Relaxed structures from a DFT study of the N vacancy at the threading screw (c-type) dislocation in AlN (P63mc)

They can include metastable forms and reference structures, such as a clean host or a free molecule. Learned potentials proposed many of the starting structures, and made any amorphous part.

The defect in the dipole's cell (Al336N335, net moment 1 μB), relaxed in r2SCAN:
671
Lattice="17.0646 -18.8737 2.4891 20.2065 18.8737 -2.4891 0 0 9.9566" pbc="T T T"
N 26.65 11.673 -1.418
N 17.373 11.695 -1.312
N 15.82 14.391 -1.271
N 20.466 11.691 -1.193
N 23.562 11.686 -1.231
N 18.918 14.405 -1.067
Al 14.234 9.9 -1.013
N 22.021 14.397 -1.034
Al 26.676 9.868 -0.877
Al 15.801 7.231 -0.823
Al 25.121 7.177 -0.754
Al 17.353 9.895 -0.758
Al 15.796 12.573 -0.805
N 20.467 17.101 -0.773
Al 23.569 9.878 -0.69
Al 25.13 12.57 -0.672
Al 17.342 4.509 -0.563
Al 18.9 7.194 -0.65
Al 22.011 7.184 -0.627
Al 20.461 9.883 -0.648
Al 18.911 12.582 -0.602
Al 22.021 12.576 -0.563
Al 20.449 4.497 -0.479
Al 23.568 4.485 -0.538
Al 17.354 15.274 -0.463
Al 20.472 15.272 -0.366
N 4.92 4.51 -0.11
N 31.299 1.876 -0.028
Al 1.817 0.883 0.101
Al 4.91 0.884 0.094
N 7.984 4.626 0.092
Al 14.103 -0.922 0.189
Al 26.458 -0.882 0.218
Al 7.95 0.93 0.249
Al 35.979 0.88 0.161
N 9.338 2.086 0.173
N 32.838 4.513 0.205
Al 32.796 0.921 0.294
N 27.918 -2.032 0.354
N 9.599 7.223 0.397
Al 15.758 -3.582 0.481
Al 25.068 -3.592 0.486
Al 6.461 3.601 0.478
N 11.158 9.912 0.542
N 11.067 -4.51 0.595
N 11.159 4.521 0.583
N 29.817 -4.511 0.688
Al 11.065 1.506 0.669
N 29.706 4.482 0.655
Al 12.661 -3.532 0.817
Al 7.981 6.36 0.802
N 12.71 7.222 0.759
Al 26.596 -6.336 0.878
Al 28.111 -3.813 0.881
Al 29.553 -1.107 0.92
Al 31.305 3.505 0.881
Al 9.452 3.783 0.879
N 28.189 7.181 0.868
N 14.26 9.916 0.889
N 12.87 1.974 1.03
N 26.638 9.868 1.022
N 7.986 -4.492 1.056
N 26.622 4.484 1.121
N 14.278 4.566 1.092
N 15.815 7.223 1.078
N 25.086 7.18 1.143
N 17.367 9.902 1.142
N 15.827 12.596 1.092
Al 11.132 -6.295 1.173
N 9.57 -1.737 1.226
Al 11.118 6.319 1.163
N 23.549 9.888 1.21
N 25.102 12.589 1.231
Al 9.574 -9.004 1.312
Al 29.749 -6.288 1.294
N 31.308 -1.79 1.333
N 28.097 1.733 1.254
N 17.339 4.481 1.337
Al 29.776 6.254 1.26
N 18.901 7.186 1.251
N 21.995 7.181 1.274
Al 12.673 9.013 1.32
N 20.458 9.89 1.252
N 18.922 12.598 1.297
N 22.012 12.595 1.337
N 4.914 -4.483 1.353
N 20.435 4.475 1.423
N 23.534 4.474 1.363
N 17.387 15.299 1.433
Al 8.023 -6.309 1.549
Al 9.571 -3.622 1.51
N 6.442 -1.778 1.531
N 25.041 1.774 1.533
Al 28.226 8.965 1.459
Al 14.228 11.703 1.488
N 20.477 15.296 1.532
N 15.758 1.755 1.57
Al 28.21 3.548 1.566
Al 12.701 3.693 1.553
Al 26.667 6.282 1.629
Al 14.235 6.355 1.573
Al 15.789 9.015 1.627
Al 31.301 -3.603 1.704
N 3.366 -1.774 1.679
N 34.402 -1.753 1.681
N 18.863 1.773 1.654
N 21.964 1.772 1.655
Al 25.113 8.971 1.714
Al 26.662 11.64 1.665
Al 17.333 6.302 1.81
Al 23.557 6.286 1.85
Al 18.899 8.987 1.803
Al 22.009 8.981 1.834
Al 17.356 11.682 1.766
Al 23.569 11.673 1.847
Al 15.812 14.352 1.79
Al 6.481 -3.614 1.919
Al 15.766 3.612 1.907
Al 25.106 3.601 1.933
Al 20.445 6.291 1.905
Al 20.463 11.677 1.883
N 17.279 -0.928 1.975
N 20.381 -0.923 1.956
N 23.436 -0.93 1.962
N 1.809 0.922 2.002
N 4.912 0.93 2
Al 18.921 14.368 2.008
Al 22.026 14.368 2.043
Al 3.374 -3.606 2.086
N 14.079 -0.974 2.108
N 26.346 -0.885 2.055
N 7.955 0.944 2.114
N 35.956 0.924 2.057
Al 18.877 3.604 2.063
Al 21.99 3.599 2.07
N 18.856 -3.613 2.242
Al 7.892 -0.885 2.225
Al 10.673 -0.708 2.203
Al 26.602 0.941 2.164
Al 14.127 0.95 2.179
N 32.756 0.952 2.219
N 18.873 -14.378 2.332
N 21.965 -3.616 2.254
Al 4.908 -0.912 2.342
Al 32.807 -0.912 2.344
Al 17.302 0.912 2.323
Al 20.413 0.912 2.346
Al 23.517 0.912 2.317
Al 20.494 17.062 2.302
N 15.75 -14.381 2.425
N 20.42 -6.299 2.423
N 15.742 -3.62 2.377
N 25.082 -3.614 2.397
Al 1.818 -0.911 2.39
Al 35.977 -0.909 2.404
N 10.98 1.009 2.434
N 6.479 3.627 2.385
N 17.315 -11.693 2.509
N 20.427 -11.679 2.479
N 18.87 -8.993 2.51
N 21.977 -8.977 2.542
N 17.311 -6.303 2.479
N 23.536 -6.303 2.517
N 23.523 -11.64 2.599
N 15.763 -9.007 2.623
Al 27.753 -1.954 2.643
Al 18.839 -1.782 2.647
N 14.201 -11.682 2.686
N 25.096 -8.989 2.726
N 14.204 -6.345 2.681
N 28.158 -3.756 2.735
N 12.633 -3.684 2.722
Al 15.725 -1.769 2.715
Al 21.917 -1.783 2.654
Al 3.363 1.783 2.68
N 9.556 3.708 2.738
N 8.028 6.339 2.703
N 26.633 -6.33 2.781
Al 24.919 -1.771 2.766
Al 6.444 1.79 2.775
Al 34.388 1.767 2.81
N 31.249 3.607 2.792
Al 17.322 -15.297 2.88
Al 20.427 -15.294 2.856
N 12.641 -9.001 2.877
Al 20.41 -4.482 2.894
Al 14.209 -15.303 3.04
Al 18.876 -12.599 3.029
N 11.075 -11.689 2.984
Al 17.315 -4.483 2.953
Al 23.509 -4.486 2.972
Al 9.496 1.861 3.041
Al 4.912 4.489 2.966
Al 15.772 -12.603 3.13
Al 21.972 -12.584 3.075
Al 17.329 -9.905 3.136
Al 20.423 -9.888 3.099
Al 18.872 -7.189 3.058
Al 21.965 -7.177 3.083
N 11.084 -6.31 3.073
N 11.16 6.296 3.064
Al 23.51 -9.866 3.215
N 9.535 -8.999 3.21
Al 15.784 -7.212 3.183
N 29.786 -6.248 3.196
Al 14.235 -4.545 3.166
Al 7.98 4.534 3.224
Al 32.859 4.483 3.24
N 29.736 6.281 3.164
N 12.709 8.997 3.22
Al 14.227 -9.901 3.318
Al 25.056 -7.197 3.269
Al 26.579 -4.535 3.265
Al 12.72 -1.963 3.311
Al 31.244 1.825 3.282
Al 12.668 -12.597 3.372
N 9.429 -3.727 3.379
N 28.107 3.66 3.447
N 28.194 8.974 3.36
N 14.259 11.712 3.386
Al 26.633 -9.862 3.469
Al 12.677 -7.214 3.469
N 7.962 -6.335 3.45
N 12.668 3.536 3.45
N 14.247 6.288 3.468
N 26.619 6.301 3.531
Al 9.566 7.211 3.468
N 15.805 8.997 3.526
Al 11.121 -9.912 3.614
Al 28.186 -7.169 3.583
N 31.373 -3.553 3.605
N 25.089 8.98 3.615
Al 11.123 9.915 3.621
N 26.643 11.659 3.566
Al 11.102 -4.525 3.661
Al 29.424 -0.679 3.692
Al 11.075 4.513 3.681
Al 29.749 4.491 3.726
N 17.344 6.279 3.709
N 18.907 8.981 3.704
N 22.002 8.979 3.736
N 17.37 11.69 3.664
N 23.56 11.689 3.748
N 15.835 14.397 3.682
Al 9.57 -7.221 3.832
Al 29.709 -4.458 3.791
N 6.44 -3.578 3.829
N 10.965 -1.365 3.798
N 15.781 3.571 3.798
N 25.071 3.569 3.844
N 20.443 6.275 3.806
N 23.536 6.272 3.752
Al 12.663 7.209 3.847
N 20.468 11.686 3.784
N 29.589 1.071 3.875
Al 28.221 7.182 3.94
N 18.933 14.389 3.909
N 22.029 14.395 3.945
N 3.357 -3.577 3.986
N 26.526 0.853 4.046
N 18.879 3.577 3.962
N 21.977 3.573 3.971
Al 14.223 9.909 3.963
N 7.914 -0.865 4.072
N 14.117 0.87 4.093
Al 14.195 4.499 4.145
Al 26.669 9.862 4.105
Al 7.977 -4.602 4.172
Al 9.293 -2.059 4.202
N 4.899 -0.876 4.242
N 17.297 0.879 4.216
N 20.411 0.88 4.246
N 23.502 0.873 4.221
Al 12.449 1.772 4.25
Al 27.98 1.949 4.17
Al 26.633 4.545 4.216
Al 15.775 7.204 4.153
Al 25.103 7.196 4.225
Al 17.344 9.887 4.219
Al 15.797 12.576 4.166
N 20.505 17.096 4.203
N 1.826 -0.879 4.288
N 32.957 -0.856 4.261
N 36.021 -0.875 4.298
Al 18.887 7.189 4.327
Al 20.456 9.881 4.33
Al 23.563 9.884 4.289
Al 25.13 12.572 4.307
Al 4.917 -4.511 4.431
Al 17.31 4.5 4.412
Al 23.545 4.493 4.441
Al 22 7.186 4.352
Al 18.913 12.572 4.377
Al 22.022 12.576 4.416
N 18.873 -1.813 4.545
Al 20.432 4.497 4.499
Al 17.379 15.253 4.516
Al 31.497 -1.891 4.583
N 15.794 -1.826 4.61
N 21.974 -1.812 4.555
N 28.198 -1.776 4.63
N 3.395 1.811 4.58
Al 15.699 1.808 4.589
Al 25.067 1.803 4.647
Al 20.483 15.267 4.611
Al 6.448 -1.811 4.67
N 25.078 -1.808 4.659
Al 34.484 -1.815 4.731
N 6.53 1.814 4.676
Al 18.852 1.81 4.724
Al 21.968 1.808 4.733
N 34.473 1.829 4.704
N 17.316 -15.266 4.78
N 20.433 -15.262 4.757
N 20.429 -4.501 4.794
Al 3.373 -1.812 4.764
N 14.191 -15.269 4.936
N 18.879 -12.58 4.929
N 17.322 -4.512 4.852
N 23.553 -4.5 4.873
N 9.709 1.866 4.899
N 4.946 4.503 4.868
N 15.76 -12.584 5.029
N 21.99 -12.566 4.977
N 17.327 -9.903 5.036
N 20.435 -9.883 5
N 18.878 -7.198 4.958
N 21.992 -7.184 4.985
Al 17.333 -0.88 5.049
Al 20.419 -0.881 5.038
N 23.546 -9.864 5.115
N 15.783 -7.237 5.082
N 14.261 -4.623 5.062
N 12.911 -2.082 5.144
Al 23.513 -0.869 5.074
Al 26.66 -0.861 5.081
Al 1.84 0.885 5.078
Al 4.95 0.882 5.083
Al 36.019 0.889 5.126
N 31.527 2.041 5.149
N 8.062 4.526 5.114
N 32.908 4.595 5.136
Al 17.319 -17.093 5.193
N 14.206 -9.895 5.216
N 25.112 -7.181 5.166
N 26.694 -4.469 5.158
Al 14.298 -0.926 5.216
Al 8.14 0.926 5.179
N 12.642 -12.573 5.264
Al 18.877 -3.58 5.321
Al 21.977 -3.579 5.329
Al 32.964 0.943 5.301
Al 18.876 -14.397 5.41
N 26.672 -9.867 5.368
N 12.648 -7.218 5.371
Al 15.783 -3.598 5.442
N 9.613 7.212 5.366
Al 15.766 -14.403 5.501
N 11.091 -9.904 5.514
N 28.237 -7.17 5.479
Al 20.426 -6.278 5.503
Al 25.076 -3.567 5.481
Al 6.485 3.585 5.473
N 11.159 9.907 5.521
Al 17.329 -11.704 5.586
Al 20.426 -11.687 5.557
Al 18.879 -8.99 5.587
Al 21.973 -8.972 5.624
Al 17.333 -6.292 5.553
Al 23.529 -6.273 5.602
N 11.089 -4.515 5.56
Al 11.186 -1.498 5.647
N 11.18 4.517 5.575
N 29.728 4.489 5.628
Al 23.515 -11.661 5.687
Al 15.79 -9.015 5.703
N 9.54 -7.213 5.733
N 29.786 -4.422 5.69
Al 29.835 1.468 5.729
N 12.706 7.21 5.744
Al 14.224 -11.698 5.757
Al 25.081 -8.971 5.806
Al 14.264 -6.358 5.774
Al 26.64 -6.262 5.848
Al 28.175 -3.421 5.838
Al 9.585 3.539 5.8
Al 8.022 6.305 5.773
N 28.189 7.194 5.841
Al 12.796 -3.779 5.851
Al 31.437 3.737 5.898
N 14.261 9.905 5.863
Al 12.676 -9.01 5.955
N 9.381 -1.967 6.014
N 28.019 1.927 6.015
N 14.266 4.499 6.028
N 15.809 7.202 6.049
N 26.648 9.891 6.005
Al 11.121 -11.701 6.067
Al 11.13 -6.314 6.138
N 7.974 -4.56 6.076
N 26.609 4.533 6.119
N 25.083 7.198 6.125
N 17.369 9.888 6.118
N 15.843 12.57 6.065
N 12.68 1.747 6.192
Al 11.116 6.299 6.153
Al 29.778 6.278 6.238
N 18.902 7.182 6.228
N 20.46 9.889 6.231
N 23.551 9.896 6.189
N 25.112 12.601 6.207
Al 9.576 -9.008 6.287
Al 29.728 -6.238 6.258
N 4.915 -4.477 6.331
N 17.34 4.484 6.315
N 23.543 4.464 6.343
N 21.998 7.179 6.254
Al 12.675 9.004 6.297
N 18.926 12.593 6.277
N 22.017 12.597 6.316
N 20.442 4.473 6.401
Al 28.231 8.979 6.438
N 17.396 15.288 6.416
Al 9.551 -3.687 6.535
N 31.418 -1.75 6.452
N 15.809 1.782 6.493
Al 12.68 3.628 6.482
Al 14.229 6.311 6.527
Al 14.236 11.688 6.459
N 20.484 15.295 6.51
Al 8.018 -6.351 6.552
N 34.512 -1.791 6.63
N 6.495 -1.749 6.566
N 25.112 1.732 6.552
N 18.886 1.774 6.626
N 21.992 1.764 6.636
Al 28.18 3.641 6.569
Al 26.661 6.318 6.623
Al 15.787 9 6.599
Al 26.685 11.675 6.643
Al 31.323 -3.627 6.689
N 3.391 -1.772 6.665
Al 25.117 8.989 6.696
Al 17.364 11.666 6.744
Al 17.334 6.301 6.787
Al 23.561 6.284 6.828
Al 18.903 8.983 6.782
Al 22.013 8.982 6.813
Al 23.578 11.681 6.825
Al 15.842 14.312 6.784
Al 6.488 -3.609 6.899
N 20.433 -0.924 6.937
Al 15.774 3.617 6.884
Al 25.119 3.589 6.915
Al 20.449 6.289 6.884
Al 20.469 11.676 6.862
N 26.803 -1.017 7.035
N 17.334 -0.927 6.954
N 23.555 -0.934 6.963
N 1.841 0.921 6.979
N 4.959 0.931 6.978
N 36.012 0.922 7.031
Al 18.885 3.604 7.038
Al 18.93 14.366 6.988
Al 22.036 14.372 7.022
N 17.351 -17.06 7.091
Al 3.382 -3.604 7.069
N 14.295 -0.936 7.08
Al 26.756 0.924 7.145
N 8.165 0.98 7.099
Al 21.999 3.596 7.051
N 18.877 -3.613 7.221
N 21.99 -3.617 7.228
Al 8.127 -0.947 7.17
Al 11.571 0.726 7.172
Al 14.356 0.891 7.189
N 32.959 0.915 7.174
N 18.89 -14.376 7.31
N 15.767 -3.622 7.348
Al 4.951 -0.909 7.325
Al 17.344 0.914 7.296
Al 20.438 0.911 7.326
Al 23.557 0.909 7.308
Al 20.495 17.061 7.284
N 15.777 -14.368 7.402
N 20.431 -6.299 7.402
N 25.11 -3.625 7.371
N 11.274 -0.99 7.404
Al 1.846 -0.911 7.372
Al 33.059 -0.907 7.351
Al 36.039 -0.913 7.388
Al 30.354 -0.642 7.417
N 6.502 3.623 7.369
N 17.327 -11.687 7.487
N 20.44 -11.682 7.458
N 18.878 -8.993 7.488
N 21.989 -8.984 7.522
N 17.322 -6.305 7.455
N 23.547 -6.297 7.501
N 29.938 1.037 7.483
N 23.55 -11.668 7.583
N 15.772 -8.998 7.602
Al 18.88 -1.782 7.628
Al 21.983 -1.785 7.627
N 14.221 -11.656 7.657
N 25.107 -8.987 7.702
N 14.22 -6.33 7.675
N 26.666 -6.313 7.736
N 12.691 -3.698 7.71
Al 15.803 -1.786 7.736
Al 25.127 -1.771 7.679
Al 3.393 1.783 7.655
Al 6.517 1.772 7.71
N 9.613 3.691 7.706
N 8.041 6.347 7.665
Al 20.445 -15.294 7.834
N 28.243 -3.606 7.791
Al 34.474 1.783 7.818
N 31.342 3.708 7.758
Al 17.341 -15.292 7.858
N 12.645 -8.991 7.855
Al 17.332 -4.487 7.927
Al 20.428 -4.481 7.872
Al 4.924 4.482 7.947
Al 14.24 -15.278 8.005
Al 18.886 -12.597 8.008
N 11.086 -11.678 7.971
Al 18.881 -7.189 8.036
N 11.089 -6.284 8.039
Al 23.532 -4.475 7.957
Al 12.751 -1.852 8.01
Al 15.784 -12.591 8.105
Al 21.985 -12.591 8.057
Al 17.336 -9.9 8.116
Al 20.431 -9.89 8.078
Al 21.977 -7.179 8.062
Al 31.421 1.884 8.11
N 11.164 6.316 8.055
N 29.735 6.265 8.137
Al 23.527 -9.879 8.19
N 9.539 -8.98 8.189
Al 15.796 -7.206 8.17
Al 25.079 -7.186 8.232
N 29.785 -6.27 8.16
Al 14.266 -4.528 8.193
Al 26.627 -4.506 8.187
Al 8.008 4.546 8.153
N 12.715 9.003 8.197
Al 14.237 -9.883 8.296
Al 9.524 1.968 8.294
Al 32.913 4.518 8.271
N 28.197 8.967 8.338
Al 12.705 -12.547 8.353
Al 26.636 -9.873 8.445
Al 12.681 -7.202 8.443
N 8.002 -6.277 8.447
N 9.582 -3.524 8.433
Al 28.167 -1.901 8.427
N 12.821 3.735 8.352
N 14.289 6.342 8.428
N 14.274 11.69 8.361
N 31.434 -3.667 8.549
N 28.194 3.503 8.472
N 26.646 6.263 8.52
Al 9.568 7.211 8.451
N 15.821 9.008 8.501
Al 11.124 -9.896 8.595
Al 28.189 -7.174 8.563
Al 11.146 4.526 8.64
N 25.099 8.972 8.594
Al 11.123 9.901 8.599
Al 11.174 -4.505 8.658
Al 29.801 4.469 8.723
N 17.359 6.286 8.69
N 23.548 6.265 8.727
N 18.913 8.984 8.683
N 22.007 8.978 8.713
Al 9.587 -7.201 8.823
Al 29.78 -4.501 8.761
N 6.47 -3.564 8.79
N 11.282 1.379 8.772
N 15.813 3.584 8.795
N 25.097 3.552 8.81
N 20.453 6.275 8.784
Al 12.68 7.221 8.814
N 18.9 3.577 8.938
N 21.995 3.57 8.949
Al 28.232 7.172 8.928
N 3.373 -3.576 8.967
N 29.862 -1.263 8.984
N 14.334 0.873 9.037
Al 8.057 -4.493 9.13
N 8.134 -0.863 9.085
N 26.683 0.801 9.056
Al 14.277 4.604 9.144
Al 9.803 -1.767 9.243
N 4.952 -0.876 9.218
N 32.945 -0.906 9.209
N 17.354 0.88 9.196
N 20.438 0.879 9.224
N 23.542 0.869 9.2
Al 12.956 2.065 9.173
Al 26.687 4.476 9.192
N 1.836 -0.883 9.27
N 36.01 -0.886 9.285
Al 4.946 -4.498 9.407
Al 31.495 -1.997 9.441
Al 28.277 1.783 9.379
N 18.843 -1.812 9.526
N 21.943 -1.821 9.52
Al 6.553 -1.804 9.584
N 15.712 -1.81 9.637
N 25.022 -1.845 9.568
N 3.365 1.811 9.554
N 6.45 1.829 9.606
Al 15.806 1.814 9.63
Al 25.136 1.797 9.596
N 20.447 -15.261 9.734
Al 3.401 -1.81 9.735
Al 34.464 -1.82 9.741
Al 18.89 1.812 9.71
Al 21.997 1.806 9.712
N 34.405 1.796 9.718
N 17.333 -15.263 9.759
N 17.296 -4.503 9.83
N 20.415 -4.501 9.773
N 14.219 -15.259 9.911
N 18.882 -12.577 9.908
N 18.867 -7.194 9.937
N 23.532 -4.508 9.859
N 12.531 -1.859 9.868
N 15.768 -12.575 10.006
N 21.994 -12.573 9.956
N 17.321 -9.891 10.015
N 20.431 -9.884 9.978
N 21.979 -7.189 9.961
Al 17.294 -0.879 10.037
Al 20.4 -0.884 10.012
Al 23.48 -0.889 10.017
N 23.538 -9.875 10.088
N 15.759 -7.203 10.067
N 25.087 -7.219 10.133
N 26.61 -4.607 10.081
N 14.181 -4.52 10.084
Al 17.353 -17.091 10.173
N 14.207 -9.881 10.196
N 12.667 -12.552 10.252
N 26.669 -9.873 10.347
N 12.633 -7.206 10.34
Al 18.86 -3.579 10.298
Al 21.962 -3.581 10.308
Al 18.888 -14.394 10.388
Al 15.785 -14.393 10.479
Al 20.429 -11.689 10.535
N 11.089 -9.9 10.493
N 28.229 -7.186 10.47
Al 17.322 -6.282 10.536
Al 20.418 -6.278 10.48
Al 17.332 -11.695 10.565
Al 18.875 -8.986 10.566
Al 21.97 -8.976 10.599
Al 23.518 -6.285 10.572
Al 14.239 -11.679 10.745
Al 23.518 -11.667 10.656
Al 15.782 -8.992 10.683
N 9.543 -7.204 10.72
Al 14.223 -6.302 10.746
Al 25.068 -8.992 10.781
Al 12.673 -8.998 10.933
Al 11.122 -11.701 11.043
N 17.32 -17.068 12.074
